Relaxed structures from a DFT study of gaseous GaH2(NHMe); name: dihydrido(methylamido)gallium

They can include metastable forms and fragments. An ion may have rearranged or come apart. Learned potentials proposed many of the starting structures.

The neutral form of GaH2(NHMe) (1 C, 1 Ga, 6 H and 1 N atoms, singlet), relaxed in ωB97X-D3(BJ):
9
pbc="F F F"
Ga -1.465 -0.472 -0.62
H -2.914 -0.632 -0.066
H -0.992 -0.754 -2.08
C 1.213 0.322 0.251
N -0.193 0.1 0.539
H 1.412 0.09 -0.798
H 1.867 -0.316 0.859
H 1.509 1.364 0.418
H -0.437 0.298 1.497

The cation of GaH2(NHMe) (1 C, 1 Ga, 6 H and 1 N atoms, charge +1, doublet), relaxed in ωB97X-D3(BJ):
9
pbc="F F F"
Ga 0.317 -1.162 -1.396
H 1.772 -0.681 -1.455
H -0.744 -2.095 -1.988
C 0.084 0.874 0.92
N -0.551 -0.103 0.102
H -0.003 0.575 1.978
H -0.469 1.825 0.849
H 1.127 1.012 0.644
H -1.533 -0.245 0.345

The anion of GaH2(NHMe) (1 C, 1 Ga, 6 H and 1 N atoms, charge -1, doublet), relaxed in ωB97X-D3(BJ):
9
pbc="F F F"
Ga -1.353 -0.875 -0.481
H -2.901 -0.595 -0.106
H -0.996 -0.773 -2.056
C 1.182 0.363 0.243
N -0.249 0.397 0.462
H 1.381 0.362 -0.834
H 1.694 -0.527 0.657
H 1.688 1.25 0.66
H -0.446 0.399 1.456

The neutral form of GaH(NHMe) (1 C, 1 Ga, 5 H and 1 N atoms, doublet), relaxed in ωB97X-D3(BJ):
8
pbc="F F F"
Ga -0.316 -1.055 1.687
H -1.899 -0.996 1.534
C 0.1 0.48 -0.771
N 0.648 -0.22 0.381
H 0.42 0.03 -1.718
H 0.384 1.539 -0.784
H -0.992 0.435 -0.739
H 1.655 -0.213 0.41

The cation of GaH(NHMe) (1 C, 1 Ga, 5 H and 1 N atoms, charge +1, singlet), relaxed in ωB97X-D3(BJ):
8
pbc="F F F"
Ga 1.047 -1.034 -1.035
H 1.606 -2.275 -1.685
C -0.74 0.408 0.685
N 0.385 0.381 -0.273
H -1.553 1.015 0.286
H -0.408 0.817 1.64
H -1.118 -0.601 0.857
H 0.781 1.29 -0.475

The anion of GaH(NHMe) (1 C, 1 Ga, 5 H and 1 N atoms, charge -1, singlet), relaxed in ωB97X-D3(BJ):
8
pbc="F F F"
Ga -0.779 -1.137 1.514
H 0.549 -2.099 2.04
C -0.203 0.768 -0.746
N 0.269 -0.242 0.164
H -0.13 0.482 -1.812
H 0.315 1.74 -0.647
H -1.265 0.955 -0.543
H 1.245 -0.466 0.03
